Relaxed point defects in Zr5Si3 (P63/mcm)

Each is one defect in a periodic cell, named by the atoms that it adds and removes. Nearby atoms may have rearranged, and its site needn't be the most stable one. Unless it was free, the lattice is the bulk crystal's, which may come from another functional.

One interstitial O atom (OSi18Zr30), relaxed in r2SCAN with the lattice free:
49
Lattice="7.9837 0 5.5606 -3.9919 6.9141 5.5606 -3.9919 -6.9141 5.5606" pbc="T T T"
Zr -2.98 -5.167 4.176
Si -1.557 -2.701 4.179
Zr 1.007 -1.761 4.189
Zr -2.024 -0.011 4.189
Si 3.104 -0.011 4.179
Zr 5.951 -0.011 4.176
Zr 1.007 1.74 4.189
Si -1.557 2.68 4.179
Zr -2.98 5.146 4.176
Zr -0.022 -4.631 5.57
Zr -3.995 -2.337 5.57
Zr 4.007 -2.305 5.57
Zr -3.995 2.315 5.57
Zr 4.007 2.284 5.57
Zr -0.022 4.609 5.57
Si 1.568 -2.732 6.924
Si -3.145 -0.011 6.924
Si 1.568 2.711 6.924
Si -2.438 -4.228 6.969
Zr -0.987 -1.715 6.989
Zr 1.965 -0.011 6.989
Si 4.867 -0.011 6.969
Zr -0.987 1.694 6.989
Zr 6.966 1.747 6.964
Si -2.438 4.207 6.969
Zr -1.966 6.904 6.964
Zr -0.003 -4.597 8.351
Zr -3.975 -2.304 8.351
Zr 3.969 -2.304 8.351
O -0.003 -0.011 8.351
Zr -3.975 2.283 8.351
Zr 3.969 2.283 8.351
Zr -0.003 4.576 8.351
Si 2.432 -4.228 9.732
Zr 0.981 -1.715 9.712
Si -4.873 -0.011 9.732
Zr -1.971 -0.011 9.712
Zr 0.981 1.694 9.712
Si 2.432 4.207 9.732
Si -1.574 -2.732 9.777
Si 3.139 -0.011 9.777
Si -1.574 2.711 9.777
Si 1.55 -2.701 12.523
Zr -1.014 -1.761 12.512
Si -3.11 -0.011 12.523
Zr 2.018 -0.011 12.512
Zr -1.014 1.74 12.512
Si 1.55 2.68 12.523
Zr 2.974 5.146 12.525

One interstitial C atom (CSi24Zr40), relaxed in r2SCAN with the lattice free:
65
Lattice="-7.9938 0 5.5782 -15.9872 0 0.0006 0 -13.839 0" pbc="T T T"
C -15.978 -13.827 0.001
Zr -11.993 -11.531 0.001
Zr -3.976 -11.531 0
Zr -15.978 -9.233 0.001
Zr -7.985 -9.215 0.001
Zr -15.978 -4.582 0.001
Zr -7.985 -4.599 0.001
Zr -11.993 -2.284 0.001
Zr -3.976 -2.284 0
Zr -14.042 -13.827 1.347
Zr -16.948 -12.147 1.349
Zr -16.948 -1.668 1.349
Si -11.101 -13.827 1.392
Zr -5.965 -13.827 1.397
Si -3.15 -13.827 1.425
Zr -9.002 -12.071 1.391
Si -14.4 -11.095 1.416
Si -6.432 -11.141 1.398
Si -10.426 -9.602 1.399
Si -2.427 -9.607 1.383
Zr -12.991 -8.657 1.401
Zr -4.996 -8.665 1.392
Zr -17.946 -6.907 1.399
Si -15.092 -6.907 1.384
Zr -9.941 -6.907 1.394
Si -7.086 -6.907 1.389
Zr -12.991 -5.158 1.401
Zr -4.996 -5.15 1.392
Si -10.426 -4.212 1.399
Si -2.427 -4.207 1.383
Si -14.4 -2.72 1.416
Si -6.432 -2.673 1.398
Zr -9.002 -1.743 1.391
Zr -19.975 -11.498 2.79
Zr -11.981 -11.529 2.79
Zr -15.989 -9.206 2.795
Zr -7.974 -9.206 2.784
Zr -15.989 -4.608 2.795
Zr -7.974 -4.608 2.784
Zr -19.975 -2.317 2.79
Zr -11.981 -2.286 2.79
Si -20.813 -13.827 4.154
Zr -17.997 -13.827 4.183
Si -12.861 -13.827 4.187
Zr -9.92 -13.827 4.233
Zr -14.961 -12.071 4.189
Zr -7.015 -12.147 4.23
Si -17.53 -11.141 4.182
Si -9.563 -11.095 4.164
Si -21.535 -9.607 4.197
Si -13.537 -9.602 4.181
Zr -18.967 -8.665 4.188
Zr -10.972 -8.657 4.178
Si -16.876 -6.907 4.191
Zr -14.021 -6.907 4.186
Si -8.871 -6.907 4.196
Zr -6.017 -6.907 4.181
Zr -18.967 -5.15 4.188
Zr -10.972 -5.158 4.178
Si -21.535 -4.207 4.197
Si -13.537 -4.212 4.181
Si -17.53 -2.673 4.182
Si -9.563 -2.72 4.164
Zr -14.961 -1.743 4.189
Zr -7.015 -1.668 4.23

One interstitial N atom (NSi24Zr40), relaxed in r2SCAN with the lattice free:
65
Lattice="-7.9874 0 5.5689 -15.9752 0 -0.0007 0 -13.8342 0" pbc="T T T"
Zr -14.028 -13.826 1.335
Zr -16.926 -12.153 1.333
Zr -16.926 -1.665 1.333
Si -11.091 -13.826 1.39
Zr -5.954 -13.826 1.396
Si -3.138 -13.826 1.423
Zr -8.989 -12.072 1.391
Si -14.385 -11.1 1.416
Si -6.42 -11.142 1.394
Si -10.412 -9.603 1.39
Si -2.416 -9.612 1.378
Zr -12.976 -8.66 1.392
Zr -4.986 -8.669 1.386
Zr -17.924 -6.909 1.39
Si -15.074 -6.909 1.375
Zr -9.931 -6.909 1.389
Si -7.075 -6.909 1.382
Zr -12.976 -5.157 1.392
Zr -4.986 -5.149 1.386
Si -10.412 -4.214 1.39
Si -2.416 -4.206 1.378
Si -14.385 -2.718 1.416
Si -6.42 -2.675 1.394
Zr -8.989 -1.745 1.391
Zr -19.953 -11.499 2.78
Zr -11.965 -11.531 2.78
Zr -15.97 -9.209 2.783
Zr -7.961 -9.209 2.776
Zr -15.97 -4.609 2.783
Zr -7.961 -4.609 2.776
Zr -19.953 -2.319 2.78
Zr -11.965 -2.287 2.78
Si -20.793 -13.826 4.136
Si -9.546 -11.1 4.144
Si -9.546 -2.718 4.144
Zr -17.977 -13.826 4.164
Si -12.84 -13.826 4.17
Zr -9.903 -13.826 4.225
Zr -7.005 -12.153 4.227
Zr -14.942 -12.072 4.169
Si -17.51 -11.142 4.166
Si -21.515 -9.612 4.182
Si -13.518 -9.603 4.17
Zr -18.945 -8.669 4.174
Zr -10.955 -8.66 4.168
Si -16.855 -6.909 4.178
Zr -14 -6.909 4.171
Si -8.857 -6.909 4.185
Zr -6.007 -6.909 4.17
Zr -10.955 -5.157 4.168
Zr -18.945 -5.149 4.174
Si -21.515 -4.206 4.182
Si -13.518 -4.214 4.17
Si -17.51 -2.675 4.166
Zr -14.942 -1.745 4.169
Zr -7.005 -1.665 4.227
N -23.947 -13.826 5.564
Zr -19.969 -11.534 5.564
Zr -11.949 -11.534 5.565
Zr -23.947 -9.239 5.564
Zr -15.959 -9.218 5.564
Zr -23.947 -4.579 5.564
Zr -15.959 -4.599 5.564
Zr -19.969 -2.284 5.564
Zr -11.949 -2.284 5.565

One interstitial H atom (HSi24Zr40), relaxed in r2SCAN with the lattice free:
65
Lattice="-7.9998 0 5.5665 -15.9989 0 0.0009 0 -13.854 0" pbc="T T T"
Zr -11.996 -11.544 0.015
Zr -3.999 -11.544 0.014
Zr -15.997 -9.236 0.015
Zr -7.997 -9.238 0.014
Zr -15.997 -4.618 0.015
Zr -7.997 -4.615 0.014
Zr -11.996 -2.309 0.015
Zr -3.999 -2.309 0.014
H -15.997 0 0.015
Zr -17.023 -12.08 1.409
Zr -9.017 -12.091 1.405
Si -14.444 -11.163 1.407
Si -6.444 -11.164 1.406
Si -10.443 -9.617 1.409
Si -2.445 -9.614 1.402
Zr -13.015 -8.69 1.406
Zr -5.015 -8.688 1.404
Zr -17.959 -6.927 1.408
Si -15.106 -6.927 1.408
Zr -9.96 -6.927 1.406
Si -7.107 -6.927 1.406
Zr -13.015 -5.164 1.406
Zr -5.015 -5.165 1.404
Si -10.443 -4.236 1.409
Si -2.445 -4.239 1.402
Si -14.444 -2.69 1.407
Si -6.444 -2.689 1.406
Zr -17.023 -1.773 1.409
Zr -9.017 -1.762 1.405
Zr -13.948 0 1.408
Si -11.102 0 1.403
Zr -5.957 0 1.405
Si -3.106 0 1.409
Zr -19.997 -11.543 2.798
Zr -11.997 -11.55 2.798
Zr -15.998 -9.24 2.797
Zr -7.996 -9.24 2.799
Zr -15.998 -4.613 2.797
Zr -7.996 -4.613 2.799
Zr -19.997 -2.31 2.798
Zr -11.997 -2.304 2.798
Zr -14.977 -12.091 4.19
Zr -6.972 -12.08 4.186
Si -17.55 -11.164 4.189
Si -9.551 -11.163 4.188
Si -21.549 -9.614 4.193
Si -13.551 -9.617 4.187
Zr -18.98 -8.688 4.191
Zr -10.979 -8.69 4.189
Si -16.887 -6.927 4.189
Zr -14.034 -6.927 4.19
Si -8.888 -6.927 4.187
Zr -6.035 -6.927 4.188
Zr -18.98 -5.165 4.191
Zr -10.979 -5.164 4.189
Si -21.549 -4.239 4.193
Si -13.551 -4.236 4.187
Si -17.55 -2.689 4.189
Si -9.551 -2.69 4.188
Zr -14.977 -1.762 4.19
Zr -6.972 -1.773 4.186
Si -20.888 0 4.186
Zr -18.037 0 4.19
Si -12.892 0 4.192
Zr -10.046 0 4.188

One interstitial Al atom (AlSi24Zr40), relaxed in r2SCAN with the lattice free:
65
Lattice="-8.0211 0 5.6075 -16.0445 0 -0.0032 0 -13.8955 0" pbc="T T T"
Zr -8.029 -9.218 0.001
Zr -8.029 -4.598 0.001
Zr -13.888 -13.856 1.248
Zr -17.128 -11.982 1.263
Zr -17.128 -1.834 1.263
Zr -5.987 -13.856 1.413
Si -3.116 -13.856 1.405
Zr -9.04 -12.082 1.427
Si -14.492 -11.155 1.411
Si -6.464 -11.145 1.428
Si -10.474 -9.6 1.387
Si -2.473 -9.572 1.409
Zr -13.049 -8.666 1.387
Zr -5.032 -8.663 1.404
Zr -18.018 -6.908 1.393
Si -15.147 -6.908 1.39
Zr -9.987 -6.908 1.406
Si -7.124 -6.908 1.392
Zr -5.032 -5.152 1.404
Zr -13.049 -5.15 1.387
Si -10.474 -4.215 1.387
Si -2.473 -4.244 1.409
Si -14.492 -2.66 1.411
Si -6.464 -2.67 1.428
Zr -9.04 -1.733 1.427
Si -11.112 -13.856 1.456
Al -16.046 -13.856 2.799
Zr -12.031 -11.521 2.8
Zr -4.017 -11.521 2.802
Zr -16.046 -9.209 2.799
Zr -8.024 -9.209 2.801
Zr -16.046 -4.607 2.799
Zr -8.024 -4.607 2.801
Zr -12.031 -2.294 2.8
Zr -4.017 -2.294 2.802
Si -20.981 -13.856 4.143
Si -12.932 -13.856 4.197
Zr -10.061 -13.856 4.189
Zr -7.008 -12.082 4.176
Si -17.6 -11.155 4.188
Si -9.584 -11.145 4.174
Si -21.619 -9.6 4.212
Si -13.576 -9.572 4.193
Zr -19.044 -8.666 4.212
Zr -11.016 -8.663 4.198
Si -16.945 -6.908 4.209
Zr -14.075 -6.908 4.206
Si -8.924 -6.908 4.21
Zr -6.061 -6.908 4.196
Zr -11.016 -5.152 4.198
Zr -19.044 -5.15 4.212
Si -21.619 -4.215 4.212
Si -13.576 -4.244 4.193
Si -17.6 -2.66 4.188
Si -9.584 -2.67 4.174
Zr -7.008 -1.733 4.176
Zr -14.965 -11.982 4.336
Zr -14.965 -1.834 4.336
Zr -18.204 -13.856 4.351
Zr -20.057 -11.523 5.603
Zr -12.035 -11.542 5.605
Zr -8.019 -9.218 5.601
Zr -8.019 -4.598 5.601
Zr -20.057 -2.292 5.603
Zr -12.035 -2.273 5.605
